Relaxed structures from a DFT study of interstitial H in amorphous In-Zn oxide (In:Zn = 5:1)

They can include metastable forms and reference structures, such as a clean host or a free molecule. Learned potentials proposed many of the starting structures, and made any amorphous part.

A periodic cell (HIn60O102Zn12, charge -1), relaxed in HSE06:
175
Lattice="13.2563 0 0 0 13.2563 0 0 0 13.2563" pbc="T T T"
O 2.548 1.956 0.065
H 11.18 4.128 0.073
O 10.075 1.568 0.199
In 11.801 6.047 0.162
In 1.488 8.233 0.172
In 1.024 3.435 0.678
O 10.785 11.928 0.715
O 7.349 7.428 0.861
O 11.386 8.189 0.906
In 11.93 0.558 1.046
In 4.039 5.296 1.018
O 9.786 6.106 1.044
O 3.093 9.605 0.965
O 0.255 9.828 1.021
In 4.297 1.304 1.219
O 7.806 3.721 1.155
Zn 9.333 8.197 1.161
O 0.742 13.039 1.23
O 2.763 6.97 1.273
In 1.804 11.244 1.357
In 6.355 11.199 1.524
O 13.004 5.065 1.844
O 13.114 2.229 1.923
O 2.405 4.259 1.922
In 9.305 2.387 1.976
O 4.886 3.3 1.994
O 5.335 12.949 2.364
Zn 1.419 5.962 2.52
In 3.693 8.457 2.547
O 10.553 0.701 2.726
O 5.718 9.413 2.747
O 7.967 11.785 2.668
O 4.867 6.564 2.783
In 12.303 8.61 2.811
In 10.07 11.765 2.789
O 3.049 1.274 2.892
In 6.785 7.326 2.874
In 6.662 3.742 3.04
O 0.849 7.738 2.996
In 0.956 0.791 3.12
O 10.303 3.85 3.14
In 9.647 5.855 3.128
O 8.754 7.904 3.08
O 10.685 9.839 3.126
O 7.637 1.903 3.182
In 12.34 3.68 3.299
O 2.514 11.252 3.32
O 7.632 5.481 3.546
In 3.404 3.405 3.568
O 12.781 12.461 3.595
In 7.042 0.032 3.754
O 11.187 7.081 4.092
In 3.791 12.838 4.105
O 2.537 5.386 4.249
O 12.872 1.925 4.511
O 5.179 4.102 4.614
O 3.212 8.371 4.559
In 9.7 8.783 4.711
In 0.869 11.304 4.69
In 11.401 0.414 4.755
In 6.083 9.773 4.797
O 10.113 12.111 4.846
In 4.205 6.506 4.852
Zn 1.32 8.044 4.867
O 13.074 9.431 4.901
O 5.461 11.717 4.911
O 1.848 13.206 4.95
O 2.164 2.768 5.136
O 12.65 4.618 5.207
O 8.043 9.941 5.262
O 5.883 7.805 5.356
O 4.706 0.918 5.567
O 7.754 0.13 5.677
In 1.434 4.714 5.873
O 8.021 3.669 6.101
In 11.786 6.475 6.051
In 0.803 1.29 6.183
O 10.534 1.773 6.19
O 9.553 7.049 6.214
O 0.909 6.715 6.326
In 6.074 4.427 6.444
In 8.964 11.454 6.408
Zn 11.701 3.36 6.484
O 10.306 9.691 6.625
O 12.613 13.017 6.628
In 3.536 2.24 6.678
O 1.238 10.777 6.687
In 8.493 1.798 6.783
In 5.885 12.864 6.756
O 4.409 5.906 6.853
In 12.423 9.748 6.918
In 8.975 5.211 7.164
O 11.007 4.91 7.422
O 2.387 3.944 7.483
O 7.073 5.883 7.537
O 12.989 2.455 7.605
In 5.676 7.447 7.561
O 12.146 7.812 7.635
O 5.01 3.21 7.743
O 7.276 11.576 7.707
O 2.247 1.008 7.776
In 9.119 8.265 7.874
In 2.86 10.351 7.862
O 4.476 11.785 7.949
In 11.335 0.779 8.04
O 6.951 0.99 8.052
O 9.988 12.184 8.205
Zn 0.497 12.284 8.159
O 7.118 8.716 8.306
In 0.762 7.109 8.406
O 4.363 8.944 8.357
O 9.512 1.515 8.71
O 12.557 10.761 8.747
In 3.727 4.784 8.842
O 7.702 3.668 9.041
O 1.611 8.914 8.983
O 9.273 6.285 9.09
In 6.092 10.428 9.057
In 1.122 2.095 9.218
O 1.948 11.607 9.31
In 8.272 12.948 9.276
O 12.906 0.499 9.412
In 6.05 2.334 9.356
O 13.131 5.707 9.59
O 5.301 6.173 9.617
O 2.503 6.399 9.647
O 9.634 9.162 9.62
In 11.135 5.4 9.714
In 10.753 10.831 9.765
In 3.654 12.703 9.778
In 7.34 5.591 9.91
O 2.164 3.625 10.087
In 3.393 8.235 10.14
O 5.305 0.568 10.245
In 9.017 2.782 10.425
O 7.492 11.326 10.392
O 10.918 3.465 10.47
O 4.923 3.65 10.478
In 0.649 10.271 10.495
O 4.48 10.782 10.483
O 2.435 0.957 10.715
O 10.414 12.468 11.015
O 8.101 0.992 11.072
Zn 12.252 13.122 11.126
In 1.287 5.349 11.164
O 11.933 9.707 11.233
In 9.605 8.001 11.282
Zn 4.727 5.8 11.493
O 7.722 7.031 11.482
In 3.43 2.744 11.567
O 7.891 4.183 11.64
O 10.81 6.407 11.557
O 2.144 9.253 11.652
O 4.563 7.897 11.826
O 0.33 11.868 11.828
Zn 6.342 0.295 11.858
O 0.271 3.86 12.146
Zn 7.724 10.602 12.133
Zn 11.759 3.024 12.175
O 3.145 4.867 12.325
O 12.674 1.228 12.448
In 3.988 10.278 12.419
In 1.532 0.211 12.493
O 0.412 6.708 12.598
Zn 6.31 8.015 12.613
In 9.282 13.132 12.613
O 5.394 1.778 12.797
O 9.251 9.476 12.773
Zn 6.493 3.35 12.894
O 5.776 5.25 13.098
O 6.028 10.03 13.09
O 7.394 12.393 13.11
In 8.043 5.581 13.241
In 11.643 10.114 13.209
O 3.168 12.161 13.176

A periodic cell (HIn60O102Zn12, charge -1), relaxed in r2SCAN:
175
Lattice="13.2563 0 0 0 13.2563 0 0 0 13.2563" pbc="T T T"
O 2.51 1.905 0.007
In 12.071 10.261 0.007
O 9.996 1.496 0.106
In 1.729 8.312 0.115
In 7.926 5.704 0.156
In 11.955 6.206 0.197
In 1.111 3.419 0.541
O 10.953 11.918 0.699
O 9.028 9.695 0.765
In 11.878 0.663 0.907
O 11.641 8.225 0.958
O 3.28 9.658 1.018
In 3.99 5.272 1.114
O 9.774 6.129 1.133
O 6.944 7.49 1.081
In 4.223 1.275 1.218
O 7.777 3.707 1.218
O 0.491 9.825 1.166
O 0.703 13.004 1.169
O 2.721 6.963 1.344
In 1.954 11.306 1.445
Zn 9.761 8.127 1.579
In 7.107 9.836 1.595
O 13.056 2.311 1.803
In 9.271 2.275 1.946
O 4.768 3.295 1.953
O 2.25 4.282 1.992
O 12.814 5.374 2.062
O 7.958 11.542 2.543
O 5.163 13.191 2.536
O 10.55 0.637 2.665
Zn 1.359 5.958 2.66
In 3.535 8.449 2.694
In 10.098 11.627 2.702
O 2.862 1.361 2.882
In 12.431 8.525 2.948
O 5.658 9.153 2.928
In 0.846 0.784 3.039
In 6.566 3.487 3.041
O 4.612 6.4 3.036
O 7.644 1.704 3.148
O 10.27 3.743 3.142
O 10.648 9.649 3.108
In 9.528 5.697 3.218
In 6.572 7.084 3.2
O 8.587 7.727 3.205
In 12.341 3.74 3.28
O 1.053 7.772 3.251
O 2.556 11.175 3.406
In 3.287 3.389 3.616
O 12.759 12.393 3.57
In 6.968 13.031 3.591
O 7.488 5.246 3.74
O 11.115 7.03 4.073
In 3.754 12.89 4.118
O 12.87 1.934 4.438
O 2.377 5.231 4.404
In 11.376 0.378 4.678
O 5.14 3.646 4.669
In 9.634 8.684 4.735
In 0.844 11.259 4.705
O 3.207 8.591 4.776
O 10.122 12.013 4.781
In 5.895 9.688 4.946
O 5.426 11.661 4.919
O 1.798 13.158 4.924
O 13.021 9.407 4.963
In 3.808 6.602 5.079
Zn 1.28 8.098 5.16
O 12.588 4.652 5.271
O 7.923 9.818 5.335
O 2.233 2.753 5.358
O 5.82 7.671 5.367
O 7.737 13.242 5.575
O 4.62 0.832 5.675
In 11.596 6.385 6.048
In 0.846 1.265 6.127
O 8.116 3.632 6.087
O 10.54 1.701 6.173
In 1.325 4.536 6.169
In 6.197 4.556 6.161
O 9.531 6.934 6.261
In 8.901 11.401 6.345
Zn 11.609 3.311 6.505
O 1.574 6.66 6.505
In 8.444 1.708 6.619
O 10.266 9.646 6.558
O 12.598 13.057 6.614
O 1.134 10.77 6.745
In 5.884 12.817 6.72
In 3.722 2.325 6.76
O 4.461 5.862 6.866
In 12.321 9.735 7.023
O 0.041 2.828 7.302
O 7.14 5.966 7.331
In 8.936 5.033 7.439
O 12.422 7.697 7.407
O 10.993 4.849 7.561
In 5.752 7.455 7.595
O 5.211 3.401 7.688
O 2.327 1.02 7.798
In 9.051 8.243 7.819
O 7.252 11.553 7.762
O 6.88 1.043 7.941
O 2.433 3.842 7.922
In 2.797 10.291 7.857
In 11.159 0.571 8.016
O 4.423 11.775 7.984
O 4.336 8.914 8.163
O 9.856 12.115 8.197
Zn 0.402 12.271 8.168
In 0.929 7.067 8.438
O 7.154 8.751 8.486
O 9.462 1.57 8.677
In 3.961 4.992 8.745
O 12.444 10.825 8.833
In 5.964 10.463 9.015
In 1.095 2.297 9.057
O 7.861 3.886 9.082
O 1.641 8.903 9.088
O 9.227 6.355 9.249
In 8.203 13.093 9.238
O 12.835 0.657 9.272
In 6.195 2.524 9.319
O 10.262 8.861 9.308
O 1.903 11.619 9.299
In 3.364 13.102 9.289
O 13.165 5.75 9.621
O 5.442 6.364 9.596
In 11.16 5.516 9.772
O 2.608 6.36 9.778
In 10.598 10.771 9.999
O 4.811 1.098 10.075
In 7.361 5.689 10.14
In 3.51 8.296 10.232
O 11.009 3.521 10.414
O 4.753 3.859 10.441
In 9.1 2.855 10.526
O 4.588 10.145 10.526
In 0.61 10.241 10.489
O 6.751 12.04 10.457
O 2.221 0.976 10.64
O 7.617 1.423 10.733
O 1.21 3.371 10.774
O 10.309 12.697 10.88
Zn 12.186 13.196 10.992
In 9.604 8.012 11.097
In 1.228 5.443 11.283
O 11.945 9.636 11.334
Zn 6.069 0.411 11.456
In 3.413 2.603 11.459
Zn 12.479 2.974 11.476
O 9.054 10.007 11.476
Zn 4.586 5.625 11.553
O 7.917 4.258 11.747
O 10.793 6.438 11.659
O 7.72 7.131 11.694
O 2.223 9.488 11.705
O 0.152 11.852 11.823
Zn 7.466 11.014 11.93
O 4.357 7.537 12.003
O 12.79 1.272 12.319
In 1.478 0.157 12.432
O 2.943 4.657 12.459
O 0.486 6.992 12.466
In 4.072 10.492 12.487
Zn 6.116 7.971 12.61
O 5.366 1.726 12.743
O 12.949 4.42 12.676
In 9.173 12.889 12.743
Zn 6.525 3.288 12.934
H 9.082 9.805 13.024
O 6.132 10.05 12.992
O 5.719 5.145 13.141
O 3.214 12.297 13.199

A periodic cell (HIn60O102Zn12, charge -1), relaxed in HSE06:
175
Lattice="13.2563 0 0 0 13.2563 0 0 0 13.2563" pbc="T T T"
O 2.478 1.95 0.027
In 12.041 10.216 0.035
In 7.941 5.631 0.141
In 1.71 8.308 0.142
O 10.008 1.445 0.154
In 11.94 6.196 0.208
In 1.036 3.445 0.611
O 10.969 11.882 0.742
O 8.944 9.686 0.841
In 11.891 0.634 0.926
O 11.585 8.227 0.984
O 3.288 9.657 1.023
In 3.987 5.26 1.074
O 9.795 6.087 1.123
O 6.988 7.328 1.058
O 0.495 9.824 1.134
In 4.215 1.317 1.224
O 7.784 3.668 1.186
O 0.71 13.006 1.183
O 2.744 6.965 1.34
In 1.946 11.299 1.433
Zn 9.681 8.086 1.563
In 7.064 10.092 1.596
O 13.044 2.28 1.839
In 9.284 2.257 1.957
O 4.778 3.305 1.957
O 2.284 4.285 1.977
O 12.851 5.257 2.022
O 7.98 11.69 2.545
O 5.168 13.238 2.546
In 3.64 8.415 2.632
O 10.574 0.629 2.692
Zn 1.361 5.943 2.655
In 10.118 11.649 2.752
O 2.861 1.381 2.886
O 5.743 9.172 2.883
In 6.578 3.517 3.015
O 4.666 6.426 3.005
In 12.364 8.518 2.983
In 0.859 0.771 3.054
O 10.276 3.731 3.136
In 6.629 7.086 3.142
O 7.661 1.757 3.17
In 9.548 5.679 3.207
O 0.933 7.713 3.227
O 8.626 7.691 3.232
O 10.642 9.677 3.17
In 12.329 3.711 3.313
O 2.541 11.245 3.389
In 3.303 3.402 3.617
O 12.779 12.403 3.608
In 6.956 13.121 3.62
O 7.52 5.246 3.689
O 11.109 7 4.098
In 3.755 12.914 4.114
O 2.411 5.244 4.401
O 12.88 1.93 4.451
O 5.16 3.69 4.639
In 11.395 0.386 4.701
O 3.18 8.536 4.662
In 0.87 11.27 4.72
In 9.63 8.672 4.759
O 10.13 12.047 4.817
In 5.946 9.718 4.912
O 5.42 11.668 4.909
O 1.81 13.179 4.942
In 3.864 6.602 5.036
O 13.043 9.426 4.973
Zn 1.276 8.059 5.104
O 12.592 4.654 5.284
O 7.955 9.867 5.27
O 2.238 2.769 5.352
O 5.805 7.734 5.362
O 7.73 0.01 5.579
O 4.618 0.839 5.68
In 0.844 1.277 6.13
O 8.115 3.631 6.109
In 11.6 6.381 6.071
O 10.547 1.698 6.195
In 6.189 4.521 6.18
In 1.342 4.552 6.153
O 9.546 6.962 6.294
In 8.903 11.41 6.349
Zn 11.616 3.316 6.537
O 1.519 6.653 6.508
In 8.456 1.714 6.623
O 10.257 9.652 6.577
O 12.605 13.073 6.63
O 1.162 10.773 6.748
In 5.876 12.822 6.715
In 3.696 2.315 6.762
O 4.456 5.875 6.846
In 12.323 9.736 7.009
O 0.053 2.829 7.303
O 7.132 5.979 7.26
In 8.92 5.057 7.432
O 12.407 7.712 7.412
O 10.969 4.855 7.564
In 5.749 7.455 7.579
O 5.186 3.385 7.672
O 7.23 11.546 7.727
O 2.321 1.029 7.807
In 9.057 8.257 7.842
O 6.889 1.046 7.923
O 2.429 3.851 7.899
In 2.802 10.296 7.88
In 11.151 0.548 8.025
O 4.415 11.774 7.978
O 4.329 8.905 8.174
O 9.832 12.122 8.207
Zn 0.397 12.259 8.169
In 0.918 7.09 8.438
O 7.144 8.762 8.447
O 9.463 1.557 8.677
In 3.944 4.995 8.722
O 12.441 10.808 8.823
In 1.088 2.295 9.048
In 5.949 10.466 8.998
O 7.819 3.884 9.061
O 1.644 8.912 9.098
O 9.216 6.338 9.248
In 8.177 13.091 9.214
O 12.825 0.67 9.268
In 6.161 2.505 9.304
O 1.91 11.629 9.3
In 3.354 13.11 9.291
O 10.209 8.873 9.36
O 13.141 5.814 9.643
O 5.456 6.311 9.567
In 11.149 5.514 9.787
O 2.603 6.368 9.772
O 4.853 1.022 10.021
In 10.633 10.753 10.041
In 7.359 5.668 10.145
In 3.511 8.296 10.233
O 10.975 3.532 10.429
O 4.695 3.814 10.401
O 6.789 11.998 10.431
In 9.074 2.852 10.466
O 4.575 10.158 10.518
In 0.642 10.261 10.506
O 2.247 1.007 10.655
O 7.61 1.417 10.706
O 1.177 3.391 10.736
O 10.359 12.655 10.907
Zn 12.223 13.194 11
In 9.575 7.99 11.123
In 1.2 5.456 11.282
O 12.006 9.665 11.35
Zn 6.068 0.399 11.439
In 3.323 2.676 11.475
Zn 12.458 2.967 11.481
Zn 4.579 5.63 11.517
O 9.111 9.97 11.584
O 7.914 4.236 11.722
O 10.799 6.45 11.662
O 7.725 7.097 11.683
O 2.227 9.444 11.716
O 0.218 11.885 11.8
Zn 7.494 10.989 11.908
O 4.412 7.55 11.971
O 12.786 1.275 12.343
In 1.492 0.184 12.45
O 2.922 4.697 12.42
O 0.48 6.966 12.527
In 4.053 10.471 12.474
O 5.348 1.694 12.745
O 12.941 4.417 12.663
Zn 6.152 7.947 12.661
In 9.198 12.862 12.75
Zn 6.509 3.254 12.912
O 6.121 10.061 12.998
O 5.682 5.088 13.095
H 9.047 9.805 13.105
O 3.19 12.263 13.186

A periodic cell (In60O102Zn12), relaxed in r2SCAN:
174
Lattice="13.2563 0 0 0 13.2563 0 0 0 13.2563" pbc="T T T"
O 2.366 2.064 0.018
O 9.846 1.262 0.122
In 8.013 5.718 0.131
In 11.961 10.039 0.094
In 11.993 6.256 0.243
O 9.044 9.276 0.4
In 0.938 3.526 0.666
O 10.874 11.791 0.667
In 11.805 0.616 0.805
O 0.597 9.816 0.846
O 3.31 9.831 0.889
In 4.144 1.218 1.09
In 4.022 5.363 1.098
O 6.917 7.375 1.089
O 11.676 8.162 1.133
O 0.628 13.051 1.058
O 7.718 3.545 1.25
O 9.763 6.031 1.272
In 1.858 11.374 1.284
In 7.214 9.656 1.427
O 2.917 7.167 1.517
Zn 9.73 8.053 1.691
O 12.931 2.278 1.782
O 4.755 3.197 1.902
O 2.3 4.39 1.93
In 9.221 2.147 1.962
O 12.916 5.254 2.02
O 8.015 11.401 2.375
O 5.167 13.204 2.456
O 10.552 0.546 2.664
Zn 1.405 6.037 2.665
In 10.134 11.558 2.735
O 2.834 1.316 2.802
In 3.35 8.916 2.783
O 5.62 9.096 2.845
In 0.824 0.742 2.953
In 6.492 3.422 3.028
O 4.772 5.92 3.074
In 12.312 8.385 3.14
O 10.204 3.63 3.157
In 6.524 7.01 3.155
O 1.02 7.841 3.236
O 10.531 9.536 3.166
In 12.271 3.67 3.287
In 9.461 5.587 3.341
O 8.533 7.626 3.298
O 2.521 10.967 3.271
In 6.937 12.83 3.448
O 7.708 1.673 3.488
In 3.281 3.405 3.517
O 12.796 12.259 3.473
O 7.413 5.148 3.828
In 3.785 12.881 4.048
O 11.085 6.913 4.171
O 12.926 1.823 4.392
O 2.326 5.271 4.423
In 11.468 0.278 4.655
O 5.079 3.509 4.73
In 0.851 11.151 4.652
In 5.977 9.666 4.829
O 5.417 11.62 4.814
O 10.226 11.917 4.798
O 1.843 13.031 4.815
In 3.899 6.556 4.9
O 3.144 8.525 4.871
In 9.541 8.586 4.868
O 12.969 9.324 5.035
O 2.237 2.718 5.234
O 12.523 4.541 5.195
Zn 1.249 7.96 5.169
O 5.828 7.652 5.296
O 7.934 9.889 5.33
O 7.743 12.97 5.408
O 4.683 0.78 5.606
In 8.371 1.697 5.744
O 10.487 1.635 6.036
O 8.201 3.688 5.997
In 6.294 4.593 6.003
In 0.96 1.189 6.059
In 1.238 4.448 6.094
In 11.658 6.342 6.168
O 9.525 6.952 6.339
Zn 11.553 3.264 6.448
In 8.973 11.396 6.383
O 0.877 6.535 6.47
O 12.673 13.032 6.548
In 3.825 2.381 6.562
O 10.213 9.648 6.7
O 1.135 10.737 6.702
In 5.969 12.84 6.681
O 4.328 6.009 6.843
In 12.3 9.743 7.039
O 0.024 2.712 7.224
O 7.111 5.902 7.338
O 7.167 1.237 7.54
O 11.002 4.788 7.487
In 8.956 4.941 7.505
O 5.243 3.476 7.57
In 5.744 7.42 7.551
O 2.481 1.027 7.696
O 12.089 7.775 7.681
O 2.427 3.827 7.787
In 2.792 10.251 7.791
O 4.479 11.65 7.772
In 11.322 0.731 7.921
In 9.168 8.172 8.002
O 7.341 11.761 8.002
Zn 0.464 12.269 8.139
O 9.997 12.259 8.091
O 7.141 8.786 8.266
O 4.341 8.931 8.43
In 0.687 7.08 8.479
In 3.949 4.958 8.648
In 5.959 10.416 8.823
O 12.47 10.848 8.822
O 9.853 1.781 8.863
In 8.441 0.185 8.957
In 1.236 2.302 8.959
O 1.568 8.887 9.038
In 6.253 2.486 9.112
O 7.843 3.908 9.131
O 13.02 0.661 9.187
O 9.185 6.312 9.214
O 2.028 11.629 9.215
In 3.516 13.09 9.205
O 2.48 6.287 9.628
O 5.384 6.361 9.623
O 5.282 0.714 9.732
O 9.946 8.933 9.697
O 12.989 5.886 9.808
In 10.594 10.885 9.917
In 11.003 5.881 10.139
In 7.349 5.719 10.156
In 3.371 8.136 10.164
O 4.727 3.769 10.287
O 7.706 1.393 10.544
In 0.652 10.331 10.483
O 2.497 1.091 10.572
In 9.147 2.915 10.554
O 1.164 3.407 10.679
O 10.904 3.881 10.739
O 5.284 11.066 10.673
O 10.444 12.813 10.808
Zn 12.288 0.024 10.892
In 1.208 5.473 11.276
O 11.946 9.843 11.34
O 8.831 10.721 11.335
Zn 12.487 3.079 11.379
Zn 6.159 0.564 11.518
In 3.351 2.804 11.531
Zn 4.612 5.594 11.454
O 2.476 9.629 11.502
O 0.355 12.031 11.641
O 7.606 7.198 11.689
In 9.316 8.536 11.667
Zn 6.986 10.947 11.707
O 7.905 4.293 11.79
O 10.61 6.837 11.95
O 4.164 7.515 11.984
In 1.502 0.349 12.335
O 12.746 1.376 12.264
O 2.98 4.797 12.383
In 4.136 10.721 12.425
O 0.606 7.074 12.496
In 9.264 12.604 12.543
O 5.176 1.92 12.592
O 12.953 4.529 12.63
O 7.186 12.657 12.634
Zn 5.945 7.824 12.663
Zn 6.458 3.343 12.951
O 6.007 9.817 12.986
O 5.705 5.21 13.088
In 2.016 8.327 13.244
O 3.249 12.516 13.221
